Relaxed structures from a DFT study of Al substituting for Ni at the (101) twin boundary in MnP-type NiSi

They can include metastable forms and reference structures, such as a clean host or a free molecule. Learned potentials proposed many of the starting structures, and made any amorphous part.

A periodic cell (1 Al, 111 Ni and 112 Si atoms), relaxed in r2SCAN with the first 40 atoms held:
224
Lattice="6.6893 7.5588 0 -6.6893 7.5588 0 0 0 26.6576" pbc="T T T"
Si -4.18 5.128 0.208
Si 2.509 5.129 0.208
Si -0.836 4.463 0.3
Ni -2.244 6.385 0.345
Ni 0.572 6.385 0.345
Ni 4.445 6.385 0.345
Si -0.836 12.023 0.3
Ni 0.572 13.943 0.345
Ni -2.636 4.137 1.7
Ni 0.964 4.137 1.699
Ni -2.636 11.696 1.7
Ni 0.964 11.696 1.699
Si 0.841 1.821 1.822
Ni -4.182 7.773 1.778
Ni 2.507 7.773 1.778
Si -2.514 9.378 1.822
Si 0.841 9.38 1.822
Si 4.175 9.378 1.822
Ni -0.835 7.816 1.908
Ni 5.854 7.816 1.908
Ni -0.835 4.036 24.75
Ni -0.835 11.595 24.75
Si -2.514 5.599 24.836
Si 0.841 5.6 24.835
Si 4.175 5.599 24.836
Si 0.841 13.159 24.835
Ni 2.507 3.994 24.88
Ni 2.507 11.553 24.88
Ni -5.725 7.917 24.958
Ni -2.636 7.916 24.958
Ni 0.964 7.916 24.958
Ni 4.053 7.916 24.958
Ni -2.244 2.605 26.313
Ni 0.572 2.605 26.313
Ni -2.244 10.165 26.313
Ni 0.572 10.164 26.313
Si -0.836 8.243 26.357
Si 5.853 8.243 26.357
Si -4.18 8.908 26.449
Si 2.509 8.908 26.449
Si -2.507 6.304 2.583
Si 0.832 6.302 2.582
Si 4.181 6.303 2.585
Si 0.83 13.861 2.583
Si -0.836 4.369 3.19
Si -0.836 11.926 3.192
Si 2.506 4.401 3.314
Si 2.506 11.964 3.312
Si -4.184 8.864 3.826
Si 2.506 8.86 3.829
Si -0.842 1.301 3.884
Si -0.835 8.863 3.881
Ni -2.507 2.866 4.023
Ni 0.825 2.865 4.025
Ni -2.505 10.425 4.024
Ni 0.832 10.425 4.027
Ni -4.184 6.61 4.13
Ni -0.836 6.574 4.136
Ni 2.503 6.608 4.134
Ni -0.838 14.132 4.137
Ni -2.511 8.215 5.445
Ni -0.835 4.364 5.497
Ni 2.499 4.366 5.542
Ni -5.853 8.218 5.455
Ni 0.839 8.22 5.463
Ni 4.171 8.207 5.456
Ni -0.832 11.924 5.499
Ni 2.506 11.921 5.538
Si -2.509 5.945 5.671
Si 4.18 5.942 5.676
Si 0.83 5.958 5.692
Si 0.836 13.514 5.686
Si -2.508 2.851 6.287
Si 0.825 2.858 6.298
Si -2.51 10.42 6.292
Si 0.834 10.421 6.303
Si -4.183 8.502 7.011
Si -0.84 8.498 7.024
Si 2.505 8.487 7.036
Si 5.849 8.478 7.03
Si -4.181 5.397 7.639
Si -0.843 5.39 7.626
Si 2.489 5.404 7.643
Si -0.83 12.956 7.625
Ni -5.854 6.977 7.814
Ni -2.511 6.987 7.767
Ni 0.822 6.981 7.822
Ni 4.174 6.966 7.783
Ni -0.853 3.129 7.869
Ni 2.506 3.142 7.862
Ni -0.847 10.698 7.866
Ni 2.522 10.691 7.875
Ni -2.506 4.739 9.202
Ni 4.175 4.744 9.188
Ni 0.819 4.769 9.197
Ni 0.845 12.335 9.187
Ni -4.172 8.475 9.263
Ni -0.848 8.489 9.294
Ni 2.517 8.468 9.304
Ni 5.831 8.463 9.303
Si 0.809 2.473 9.425
Si 0.85 10.039 9.427
Si 4.177 10.041 9.502
Si -2.503 10.113 9.587
Si -2.509 6.936 9.979
Si 4.169 6.901 10.021
Si -5.821 6.992 10.117
Si 0.79 6.989 10.131
Si -4.193 5.05 10.747
Si 2.526 4.981 10.749
Si -0.864 12.552 10.735
Si -0.823 5.044 10.752
Si -4.138 9.56 11.335
Si -0.884 9.569 11.448
Ni 0.805 11.098 11.42
Si -0.846 1.957 11.507
Ni 0.857 3.503 11.463
Ni -2.51 3.591 11.531
Si 2.495 9.535 11.506
Ni -3.989 7.245 11.648
Ni 2.585 7.213 11.589
Ni 5.761 7.201 11.583
Ni -1.047 7.248 11.662
Ni -0.588 4.986 12.983
Ni 2.25 5.051 13.007
Si -5.846 6.89 13
Si 0.813 6.919 13.005
Ni 2.234 12.531 12.988
Ni -0.572 12.585 12.998
Si 4.181 6.644 13.13
Si -2.521 6.125 13.189
Si -2.501 11.448 13.202
Al -2.611 8.791 13.318
Ni -4.902 8.926 13.424
Si 4.149 10.11 13.527
Ni -0.345 8.804 13.629
Si 0.877 10.717 13.644
Ni -0.744 1.136 13.677
Si 0.751 3.293 13.728
Ni 2.308 8.722 13.682
Ni 2.671 3.454 14.96
Ni -0.981 11.022 14.989
Ni -1.015 3.444 15.066
Ni 2.636 11.018 15.057
Si -0.792 5.707 15.222
Si -4.185 5.783 15.178
Si 2.53 5.764 15.221
Ni -5.896 7.332 15.207
Ni -2.413 7.286 15.196
Ni 0.847 7.301 15.246
Ni 4.17 7.367 15.211
Si -0.875 13.324 15.205
Si -4.146 8.772 15.668
Si -0.832 1.286 15.941
Si -0.833 8.847 15.859
Si 2.494 8.845 15.934
Si 0.866 3.197 16.504
Si 0.82 10.771 16.527
Si -2.518 10.71 16.622
Si -2.528 3.178 16.686
Si -2.494 6.233 17.223
Si 0.84 6.266 17.24
Si 4.18 6.262 17.226
Si 0.834 13.846 17.2
Ni -0.806 4.675 17.392
Ni 2.51 4.69 17.371
Ni -2.535 8.514 17.429
Ni -5.782 8.571 17.418
Ni -0.83 12.26 17.363
Ni 2.482 12.268 17.369
Ni 4.178 8.528 17.49
Ni 0.815 8.563 17.464
Ni 0.86 3.193 18.824
Ni -4.179 6.907 18.789
Ni -0.839 6.903 18.807
Ni 2.506 6.917 18.803
Ni 5.865 6.915 18.796
Ni 0.815 10.759 18.835
Ni -2.503 3.198 18.896
Ni -2.511 10.761 18.854
Si -0.805 1.612 19.002
Si -4.168 9.171 19.005
Si -0.856 9.162 19.007
Si 2.494 9.185 19.016
Si 2.51 4.714 19.638
Si -0.834 12.266 19.636
Si 2.497 12.263 19.636
Si -0.82 4.692 19.652
Si -5.851 6.635 20.368
Si -2.508 6.625 20.367
Si 0.832 6.634 20.374
Si 4.188 6.641 20.367
Si 0.844 2.173 20.957
Si -2.505 9.73 20.968
Si 0.829 9.732 20.964
Si 4.185 9.717 20.986
Ni -4.174 8.141 21.113
Ni 2.503 8.146 21.12
Ni -2.515 4.426 21.206
Ni 0.85 4.43 21.211
Ni -0.837 8.144 21.155
Ni 5.863 8.147 21.154
Ni -2.51 11.994 21.205
Ni 0.836 11.99 21.206
Ni -0.83 2.793 22.518
Ni -4.179 10.388 22.524
Ni -0.839 10.353 22.518
Ni 2.505 10.386 22.526
Ni -5.857 6.644 22.635
Ni -2.505 6.641 22.633
Ni 0.83 6.646 22.639
Ni 4.185 6.647 22.634
Si -4.183 5.078 22.831
Si -0.836 5.08 22.775
Si 2.511 5.082 22.833
Si -0.837 12.642 22.778
Si -4.18 8.182 23.342
Si 2.507 8.184 23.346
Si -0.838 8.147 23.464
Si 5.855 8.147 23.463
Si 0.835 2.523 24.073
Si -2.506 10.082 24.075
Si 0.83 10.081 24.073
Si 4.186 10.083 24.072

A periodic cell (112 Ni and 112 Si atoms), relaxed in r2SCAN with the first 40 atoms held:
224
Lattice="6.6893 7.5588 0 -6.6893 7.5588 0 0 0 26.6576" pbc="T T T"
Si -4.18 5.128 0.208
Si 2.509 5.129 0.208
Si -0.836 4.463 0.3
Ni -2.244 6.385 0.345
Ni 0.572 6.385 0.345
Ni 4.445 6.385 0.345
Si -0.836 12.023 0.3
Ni 0.572 13.943 0.345
Ni -2.636 4.137 1.7
Ni 0.964 4.137 1.699
Ni -2.636 11.696 1.7
Ni 0.964 11.696 1.699
Si 0.841 1.821 1.822
Ni -4.182 7.773 1.778
Ni 2.507 7.773 1.778
Si -2.514 9.378 1.822
Si 0.841 9.38 1.822
Si 4.175 9.378 1.822
Ni -0.835 7.816 1.908
Ni 5.854 7.816 1.908
Ni -0.835 4.036 24.75
Ni -0.835 11.595 24.75
Si -2.514 5.599 24.836
Si 0.841 5.6 24.835
Si 4.175 5.599 24.836
Si 0.841 13.159 24.835
Ni 2.507 3.994 24.88
Ni 2.507 11.553 24.88
Ni -5.725 7.917 24.958
Ni -2.636 7.916 24.958
Ni 0.964 7.916 24.958
Ni 4.053 7.916 24.958
Ni -2.244 2.605 26.313
Ni 0.572 2.605 26.313
Ni -2.244 10.165 26.313
Ni 0.572 10.164 26.313
Si -0.836 8.243 26.357
Si 5.853 8.243 26.357
Si -4.18 8.908 26.449
Si 2.509 8.908 26.449
Si -2.507 6.303 2.583
Si 0.832 6.301 2.584
Si 4.183 6.301 2.584
Si 0.832 13.86 2.583
Si -0.836 4.365 3.19
Si -0.836 11.922 3.189
Si 2.507 4.398 3.312
Si 2.507 11.96 3.312
Si -4.183 8.858 3.826
Si 2.508 8.855 3.829
Si -0.838 1.296 3.886
Si -0.836 8.858 3.883
Ni -2.506 2.861 4.022
Ni 0.828 2.86 4.022
Ni -2.505 10.419 4.024
Ni 0.832 10.419 4.022
Ni -4.182 6.605 4.131
Ni -0.838 6.569 4.136
Ni 2.505 6.602 4.133
Ni -0.835 14.125 4.138
Ni -2.514 8.203 5.447
Ni -0.836 4.357 5.495
Ni 2.504 4.352 5.537
Ni -5.848 8.206 5.455
Ni 0.842 8.206 5.455
Ni 4.176 8.195 5.454
Ni -0.83 11.912 5.495
Ni 2.51 11.915 5.538
Si -2.507 5.938 5.678
Si 0.832 5.944 5.686
Si 4.182 5.928 5.671
Si 0.84 13.503 5.687
Si -2.507 2.841 6.284
Si 0.822 2.847 6.295
Si -2.507 10.402 6.293
Si 0.842 10.406 6.295
Si -4.182 8.482 7.023
Si -0.836 8.477 7.018
Si 2.508 8.474 7.03
Si 5.854 8.469 7.025
Si -4.179 5.387 7.646
Si -0.841 5.378 7.632
Si 2.496 5.386 7.635
Si -0.827 12.937 7.62
Ni -5.858 6.961 7.815
Ni -2.509 6.971 7.785
Ni 0.834 6.961 7.816
Ni 4.18 6.953 7.775
Ni -0.855 3.115 7.863
Ni 2.504 3.126 7.855
Ni -0.835 10.682 7.85
Ni 2.526 10.677 7.868
Ni -2.507 4.721 9.196
Ni 0.825 4.749 9.184
Ni -2.507 12.268 9.175
Ni 0.844 12.307 9.184
Ni 2.518 8.44 9.299
Ni 5.844 8.44 9.299
Ni -4.194 8.461 9.278
Ni -0.824 8.461 9.279
Si 0.815 2.459 9.431
Si 0.855 10.018 9.431
Si 4.181 10.018 9.49
Si -2.51 10.058 9.505
Si -2.508 6.922 10.017
Si 4.181 6.869 10.006
Si -5.871 6.947 10.12
Si 0.851 6.948 10.12
Si 2.538 4.943 10.741
Si -4.196 5.023 10.745
Si -0.821 5.024 10.745
Si -0.866 12.504 10.742
Ni 0.867 3.498 11.434
Si -4.121 9.516 11.428
Si -0.898 9.516 11.428
Ni 0.802 11.058 11.434
Si -0.838 1.934 11.5
Ni -2.509 3.553 11.504
Si 2.507 9.493 11.501
Ni -4.107 7.201 11.609
Ni -0.912 7.202 11.61
Ni 2.643 7.159 11.616
Ni 5.717 7.16 11.617
Ni -2.509 8.819 12.835
Ni 2.315 4.94 13.003
Ni -4.392 4.977 12.981
Ni -0.626 4.976 12.981
Ni -0.644 12.498 13.004
Si -2.51 6.371 13.125
Si -5.883 6.853 13.055
Si 0.866 6.853 13.055
Si 4.18 6.394 13.155
Si -2.51 11.042 13.394
Si 4.18 10.09 13.511
Ni -4.715 8.791 13.632
Ni -0.303 8.791 13.632
Ni -0.637 1.167 13.681
Si 0.75 3.157 13.657
Ni 2.309 8.726 13.681
Si 0.922 10.715 13.657
Ni -0.869 11.042 15.05
Ni -1.019 3.471 15.05
Ni 2.54 3.484 15.052
Ni -2.511 7.39 15.138
Ni 2.69 11.029 15.052
Si -4.175 5.782 15.159
Si -0.846 5.783 15.159
Si 2.503 5.769 15.196
Ni 4.18 7.351 15.171
Si -0.834 13.328 15.197
Ni -5.88 7.325 15.263
Ni 0.861 7.324 15.264
Si -4.194 8.863 15.839
Si -0.824 8.862 15.838
Si -0.842 1.29 15.928
Si 2.515 8.848 15.929
Si 0.791 3.225 16.546
Si 0.879 10.782 16.545
Si -2.508 10.749 16.59
Si -2.508 3.173 16.692
Si -2.509 6.304 17.163
Si 0.829 6.283 17.238
Si 4.181 6.26 17.204
Si 0.842 13.843 17.238
Ni -4.172 4.729 17.379
Ni -0.846 4.728 17.38
Ni 2.498 4.711 17.374
Ni -2.508 8.558 17.436
Ni -0.824 12.269 17.374
Ni 0.848 1.018 17.467
Ni 4.183 8.523 17.486
Ni 0.821 8.577 17.467
Ni 0.83 3.213 18.844
Ni -4.171 6.93 18.795
Ni -0.849 6.926 18.8
Ni 2.509 6.923 18.799
Ni 5.851 6.92 18.804
Ni -2.508 10.773 18.848
Ni 0.837 10.772 18.844
Ni -2.51 3.213 18.904
Si -0.831 1.62 19.032
Si -4.175 9.196 18.999
Si -0.845 9.188 19.011
Si 2.5 9.185 19.018
Si -4.184 4.727 19.641
Si -0.834 4.72 19.646
Si 2.507 4.718 19.634
Si -0.835 12.271 19.639
Si -5.853 6.648 20.367
Si -2.507 6.643 20.372
Si 0.829 6.647 20.366
Si 4.183 6.643 20.372
Si 0.837 2.181 20.968
Si -2.507 9.74 20.964
Si 0.834 9.74 20.968
Si 4.182 9.728 20.991
Ni 2.504 8.15 21.122
Ni -4.178 8.156 21.113
Ni -2.514 4.439 21.213
Ni 0.843 4.441 21.205
Ni -0.837 8.156 21.154
Ni 5.858 8.15 21.164
Ni -2.515 11.999 21.206
Ni 0.84 12 21.206
Ni -0.834 2.797 22.523
Ni 2.508 2.833 22.524
Ni -0.839 10.357 22.518
Ni 2.505 10.391 22.529
Ni -5.859 6.649 22.636
Ni -2.505 6.648 22.636
Ni 0.829 6.65 22.636
Ni 4.184 6.649 22.637
Si -4.183 5.085 22.833
Si -0.836 5.085 22.778
Si 2.508 5.085 22.832
Si -0.837 12.644 22.777
Si -4.181 8.186 23.342
Si 2.507 8.186 23.347
Si 5.854 8.15 23.469
Si -0.837 8.15 23.463
Si 0.834 2.524 24.074
Si -2.506 10.083 24.074
Si 0.83 10.083 24.074
Si 4.183 10.084 24.075

A periodic cell (1 Al, 111 Ni and 112 Si atoms), relaxed in r2SCAN with the first 40 atoms held:
224
Lattice="6.6893 7.5588 0 -6.6893 7.5588 0 0 0 26.6576" pbc="T T T"
Si -4.18 5.128 0.208
Si 2.509 5.129 0.208
Si -0.836 4.463 0.3
Ni -2.244 6.385 0.345
Ni 0.572 6.385 0.345
Ni 4.445 6.385 0.345
Si -0.836 12.023 0.3
Ni 0.572 13.943 0.345
Ni -2.636 4.137 1.7
Ni 0.964 4.137 1.699
Ni -2.636 11.696 1.7
Ni 0.964 11.696 1.699
Si 0.841 1.821 1.822
Ni -4.182 7.773 1.778
Ni 2.507 7.773 1.778
Si -2.514 9.378 1.822
Si 0.841 9.38 1.822
Si 4.175 9.378 1.822
Ni -0.835 7.816 1.908
Ni 5.854 7.816 1.908
Ni -0.835 4.036 24.75
Ni -0.835 11.595 24.75
Si -2.514 5.599 24.836
Si 0.841 5.6 24.835
Si 4.175 5.599 24.836
Si 0.841 13.159 24.835
Ni 2.507 3.994 24.88
Ni 2.507 11.553 24.88
Ni -5.725 7.917 24.958
Ni -2.636 7.916 24.958
Ni 0.964 7.916 24.958
Ni 4.053 7.916 24.958
Ni -2.244 2.605 26.313
Ni 0.572 2.605 26.313
Ni -2.244 10.165 26.313
Ni 0.572 10.164 26.313
Si -0.836 8.243 26.357
Si 5.853 8.243 26.357
Si -4.18 8.908 26.449
Si 2.509 8.908 26.449
Si -2.503 6.303 2.584
Si 0.831 6.3 2.583
Si 4.18 6.303 2.584
Si 0.831 13.862 2.584
Si -0.835 4.364 3.194
Si -0.837 11.927 3.187
Si 2.507 4.4 3.315
Si 2.508 11.963 3.311
Si -4.18 8.86 3.824
Si 2.505 8.859 3.824
Si -0.839 1.302 3.881
Si -0.836 8.859 3.881
Ni -2.507 2.863 4.023
Ni 0.83 2.862 4.025
Ni -2.504 10.421 4.023
Ni 0.83 10.425 4.018
Ni -4.18 6.609 4.13
Ni -0.833 6.569 4.139
Ni 2.501 6.606 4.133
Ni -0.84 14.132 4.135
Ni -5.848 8.211 5.449
Ni -0.83 4.358 5.503
Ni 2.504 4.356 5.544
Ni -2.508 8.206 5.452
Ni 0.841 8.207 5.45
Ni 4.169 8.207 5.451
Ni -0.833 11.921 5.493
Ni 2.506 11.919 5.535
Si -2.503 5.937 5.673
Si 0.836 5.948 5.701
Si 4.177 5.937 5.672
Si 0.835 13.51 5.679
Si -2.515 2.849 6.286
Si 0.832 2.85 6.298
Si -2.499 10.407 6.286
Si 0.832 10.409 6.284
Si -4.182 8.479 7.013
Si -0.825 8.476 7.022
Si 2.496 8.483 7.026
Si 5.852 8.474 7.008
Si -4.192 5.401 7.628
Si -0.829 5.378 7.643
Si -0.828 12.952 7.614
Si 2.498 5.385 7.655
Ni -5.856 6.979 7.817
Ni -2.501 6.971 7.774
Ni 0.833 6.96 7.841
Ni 4.17 6.971 7.773
Ni -0.859 3.124 7.864
Ni 2.529 3.126 7.869
Ni -0.831 10.685 7.856
Ni 2.499 10.689 7.861
Ni -2.546 4.732 9.172
Ni -2.469 12.291 9.171
Ni 0.834 12.318 9.18
Si 0.835 2.411 9.332
Ni 0.836 4.735 9.277
Ni -4.17 8.454 9.281
Ni -0.815 8.478 9.295
Ni 2.488 8.479 9.296
Ni 5.842 8.455 9.28
Si -2.491 10.037 9.468
Si 0.834 10.045 9.451
Si 4.163 10.039 9.468
Si -2.521 6.969 10.003
Si 4.194 6.969 10.001
Si -5.856 6.948 10.12
Si 0.836 6.98 10.15
Si -4.189 5.011 10.744
Si -0.956 5.154 10.712
Si 2.63 5.154 10.713
Si -0.829 12.572 10.746
Ni 0.834 11.086 11.432
Si -0.96 1.849 11.469
Ni -2.48 3.557 11.532
Al 0.836 3.63 11.468
Si -4.06 9.407 11.469
Si -0.845 9.536 11.511
Si 2.514 9.539 11.512
Ni -2.539 11.115 11.531
Ni -4.063 7.157 11.635
Ni -0.97 7.231 11.641
Ni 2.644 7.232 11.64
Ni 5.732 7.158 11.637
Ni -0.571 4.933 12.977
Ni 2.242 4.934 12.977
Si 0.836 6.878 13.041
Ni -0.607 12.498 12.99
Ni 2.276 12.498 12.989
Si -2.504 6.228 13.137
Si 4.173 6.229 13.139
Si -5.854 6.841 13.055
Si -2.491 10.015 13.543
Si 4.162 10.015 13.543
Si 0.836 10.661 13.64
Ni -0.562 1.204 13.656
Ni -0.57 8.738 13.681
Ni 2.242 8.738 13.681
Ni -4.456 8.762 13.655
Si 0.836 3.098 13.879
Ni -0.959 10.998 15.042
Ni 2.63 10.998 15.043
Ni -1.021 3.455 15.051
Ni 2.692 3.455 15.053
Ni -2.515 7.365 15.109
Ni 4.186 7.365 15.11
Si -4.186 5.756 15.155
Si -0.848 5.762 15.168
Si 2.517 5.763 15.168
Ni -5.855 7.331 15.239
Ni 0.835 7.308 15.244
Si -0.835 13.313 15.157
Si -0.84 1.279 15.914
Si -4.178 8.836 15.913
Si -0.831 8.828 15.921
Si 2.503 8.827 15.922
Si 0.835 3.228 16.541
Si 0.835 10.762 16.536
Si -2.53 3.166 16.674
Si -2.485 10.725 16.674
Si -2.518 6.276 17.167
Si 0.836 6.265 17.224
Si 4.191 6.277 17.168
Si 0.836 13.844 17.219
Ni -0.844 4.715 17.367
Ni 2.518 4.715 17.367
Ni -0.823 12.273 17.366
Ni 2.495 12.274 17.366
Ni 0.835 1.012 17.464
Ni -2.507 8.523 17.472
Ni 4.181 8.523 17.472
Ni 0.835 8.552 17.474
Ni 0.834 3.211 18.84
Ni -4.18 6.924 18.79
Ni -0.844 6.915 18.796
Ni 2.514 6.918 18.792
Ni 5.85 6.921 18.795
Ni 0.833 10.766 18.84
Ni -2.515 3.21 18.89
Ni -2.503 10.769 18.89
Si -0.836 1.622 19.029
Si -4.184 9.189 19.016
Si -0.833 9.174 19.031
Si 2.503 9.182 19.017
Si -0.837 4.713 19.639
Si 2.509 4.719 19.634
Si -0.83 12.275 19.639
Si 2.502 12.281 19.634
Si -5.857 6.646 20.365
Si -2.508 6.64 20.367
Si 0.832 6.644 20.362
Si 4.184 6.64 20.367
Si 0.835 2.18 20.97
Si -2.505 9.728 20.986
Si 0.836 9.738 20.971
Si 4.181 9.728 20.986
Ni -4.182 8.149 21.118
Ni 2.507 8.146 21.119
Ni -2.517 4.436 21.208
Ni 0.842 4.44 21.201
Ni -0.833 8.147 21.161
Ni 5.855 8.15 21.16
Ni -2.512 11.995 21.208
Ni 0.842 11.999 21.204
Ni -0.836 2.797 22.521
Ni 2.506 2.833 22.527
Ni -0.836 10.356 22.522
Ni 2.506 10.391 22.528
Ni -5.859 6.648 22.634
Ni -2.505 6.647 22.634
Ni 0.83 6.647 22.633
Ni 4.184 6.647 22.634
Si -4.182 5.084 22.833
Si -0.837 5.084 22.776
Si 2.507 5.084 22.831
Si -0.837 12.643 22.777
Si -4.182 8.185 23.345
Si 2.507 8.184 23.345
Si -0.836 8.148 23.467
Si 5.853 8.148 23.466
Si 0.832 2.523 24.074
Si -2.506 10.083 24.075
Si 0.832 10.082 24.075
Si 4.184 10.083 24.074

A periodic cell (1 Al, 111 Ni and 112 Si atoms), relaxed in r2SCAN with the first 40 atoms held:
224
Lattice="6.6893 7.5588 0 -6.6893 7.5588 0 0 0 26.6576" pbc="T T T"
Si -4.18 5.128 0.208
Si 2.509 5.129 0.208
Si -0.836 4.463 0.3
Ni -2.244 6.385 0.345
Ni 0.572 6.385 0.345
Ni 4.445 6.385 0.345
Si -0.836 12.023 0.3
Ni 0.572 13.943 0.345
Ni -2.636 4.137 1.7
Ni 0.964 4.137 1.699
Ni -2.636 11.696 1.7
Ni 0.964 11.696 1.699
Si 0.841 1.821 1.822
Ni -4.182 7.773 1.778
Ni 2.507 7.773 1.778
Si -2.514 9.378 1.822
Si 0.841 9.38 1.822
Si 4.175 9.378 1.822
Ni -0.835 7.816 1.908
Ni 5.854 7.816 1.908
Ni -0.835 4.036 24.75
Ni -0.835 11.595 24.75
Si -2.514 5.599 24.836
Si 0.841 5.6 24.835
Si 4.175 5.599 24.836
Si 0.841 13.159 24.835
Ni 2.507 3.994 24.88
Ni 2.507 11.553 24.88
Ni -5.725 7.917 24.958
Ni -2.636 7.916 24.958
Ni 0.964 7.916 24.958
Ni 4.053 7.916 24.958
Ni -2.244 2.605 26.313
Ni 0.572 2.605 26.313
Ni -2.244 10.165 26.313
Ni 0.572 10.164 26.313
Si -0.836 8.243 26.357
Si 5.853 8.243 26.357
Si -4.18 8.908 26.449
Si 2.509 8.908 26.449
Si -2.506 6.305 2.582
Si 0.832 6.303 2.583
Si 4.179 6.304 2.582
Si 0.828 13.862 2.583
Si -0.836 4.371 3.191
Si -0.841 11.928 3.19
Si 2.507 4.406 3.315
Si 2.508 11.966 3.307
Si -4.185 8.862 3.822
Si 2.506 8.864 3.824
Si -0.84 1.304 3.879
Si -0.84 8.865 3.88
Ni -2.506 2.869 4.016
Ni 0.828 2.868 4.019
Ni -2.51 10.425 4.021
Ni 0.828 10.428 4.017
Ni -4.184 6.61 4.126
Ni -0.838 6.575 4.138
Ni 2.505 6.611 4.133
Ni -0.844 14.133 4.135
Ni -5.852 8.213 5.444
Ni -2.521 8.217 5.449
Ni 0.839 8.219 5.445
Ni 4.171 8.215 5.446
Ni -0.836 4.374 5.499
Ni 2.502 4.372 5.544
Ni -0.843 11.925 5.496
Ni 2.508 11.925 5.53
Si -2.511 5.953 5.679
Si 0.833 5.959 5.691
Si 4.179 5.955 5.691
Si 0.829 13.502 5.668
Si -2.504 2.862 6.282
Si 0.83 2.858 6.282
Si -2.518 10.421 6.288
Si 0.827 10.42 6.283
Si -4.188 8.498 7.017
Si -0.84 8.485 7.008
Si 2.508 8.494 7.016
Si 5.842 8.489 7.006
Si -4.183 5.405 7.629
Si -0.822 5.403 7.645
Si -0.869 12.945 7.646
Si 2.492 5.409 7.654
Ni -0.829 3.144 7.847
Ni -5.872 6.98 7.762
Ni -2.514 6.989 7.793
Ni 0.835 6.99 7.807
Ni 4.17 6.98 7.819
Ni 2.507 10.696 7.85
Ni 2.492 3.143 7.863
Ni -0.849 10.691 7.851
Ni -2.498 4.787 9.169
Ni 0.862 4.771 9.235
Ni 4.113 4.792 9.216
Ni 0.837 12.309 9.159
Ni -4.204 8.511 9.28
Ni -0.849 8.488 9.269
Ni 2.517 8.482 9.277
Ni 5.852 8.476 9.268
Si 0.835 10.036 9.427
Si -2.526 10.061 9.429
Si 4.19 10.051 9.403
Si 0.812 2.508 9.47
Si -5.844 6.948 9.983
Si -2.572 7.003 10.066
Si 0.837 6.969 10.068
Si 4.211 6.977 10.113
Si -4.171 5.069 10.717
Si -0.846 12.619 10.711
Si -0.856 5.11 10.76
Si 2.475 5.039 10.994
Ni -2.505 3.543 11.387
Si -0.835 9.574 11.428
Si 2.518 9.566 11.434
Ni -2.487 11.131 11.408
Ni 0.846 11.147 11.424
Si -0.876 1.94 11.468
Ni 0.742 3.564 11.511
Si -4.184 9.59 11.499
Ni -4.311 7.25 11.608
Ni 6.017 7.217 11.608
Ni -0.872 7.288 11.566
Ni 2.503 7.264 11.593
Ni -3.996 4.931 12.968
Ni -1.217 4.972 12.992
Si 4.25 6.881 13.001
Si 0.813 7.702 12.998
Ni -0.959 12.497 12.968
Si -2.558 6.865 13.057
Si 0.865 13.922 13.136
Al 1.137 5.036 13.406
Si 0.841 2.376 13.495
Si 0.837 10.472 13.519
Si -2.486 3.087 13.599
Si -2.529 10.713 13.591
Ni 5.616 8.729 13.675
Ni -3.92 8.763 13.673
Ni -1.068 8.787 13.654
Ni 2.724 8.77 13.655
Ni -0.663 3.443 15.009
Ni 2.36 3.454 15.023
Si -4.179 5.75 15.147
Ni -5.852 7.362 15.145
Ni -0.779 10.998 15.055
Ni 2.458 10.994 15.054
Si -0.834 13.303 15.136
Si -0.852 5.751 15.18
Ni -2.514 7.335 15.241
Ni 0.899 7.251 15.168
Ni 4.161 7.277 15.208
Si 2.575 5.692 15.363
Si -0.845 1.258 15.91
Si -4.175 8.834 15.928
Si -0.82 8.811 15.907
Si 2.524 8.835 15.922
Si -2.47 3.195 16.538
Si 0.842 10.71 16.619
Si -2.526 10.752 16.553
Si 0.833 3.163 16.677
Si 0.839 6.234 17.237
Si -2.507 6.263 17.215
Si 0.844 13.817 17.169
Si 4.207 6.257 17.255
Ni -0.849 4.689 17.376
Ni 2.528 4.668 17.431
Ni -0.82 12.25 17.358
Ni 2.516 12.255 17.355
Ni 0.829 0.954 17.469
Ni -2.495 8.545 17.474
Ni 0.84 8.507 17.464
Ni 4.193 8.535 17.464
Ni -2.501 3.194 18.839
Ni -4.183 6.907 18.786
Ni -0.833 6.904 18.806
Ni 2.515 6.909 18.82
Ni 5.869 6.904 18.799
Ni -2.505 10.751 18.849
Ni 0.837 3.197 18.896
Ni 0.84 10.752 18.862
Si -0.833 1.605 19.035
Si -4.178 9.169 19.018
Si -0.833 9.168 19.025
Si 2.517 9.174 19.005
Si -0.843 4.701 19.649
Si -0.827 12.254 19.633
Si 2.513 12.262 19.623
Si 2.519 4.703 19.68
Si -5.849 6.627 20.37
Si -2.509 6.634 20.366
Si 0.835 6.628 20.376
Si 4.197 6.63 20.374
Si 0.839 2.16 20.993
Si -2.504 9.725 20.975
Si 0.839 9.721 20.972
Si 4.186 9.729 20.968
Ni -4.176 8.137 21.122
Ni 2.516 8.144 21.119
Ni -2.521 4.43 21.205
Ni 0.835 4.427 21.22
Ni -0.833 8.141 21.158
Ni 5.857 8.139 21.165
Ni -2.494 11.986 21.214
Ni 0.85 11.985 21.204
Ni -0.84 2.793 22.523
Ni -0.832 10.349 22.52
Ni -4.176 10.389 22.53
Ni 2.509 10.384 22.524
Ni -5.854 6.645 22.635
Ni -2.508 6.643 22.634
Ni 0.831 6.642 22.638
Ni 4.192 6.642 22.64
Si -4.182 5.078 22.833
Si -0.843 5.082 22.779
Si 2.513 5.082 22.833
Si -0.827 12.638 22.778
Si -4.18 8.184 23.347
Si 2.51 8.179 23.345
Si -0.836 8.145 23.466
Si 5.853 8.148 23.471
Si 0.833 2.524 24.074
Si -2.502 10.082 24.075
Si 0.834 10.08 24.075
Si 4.182 10.081 24.076
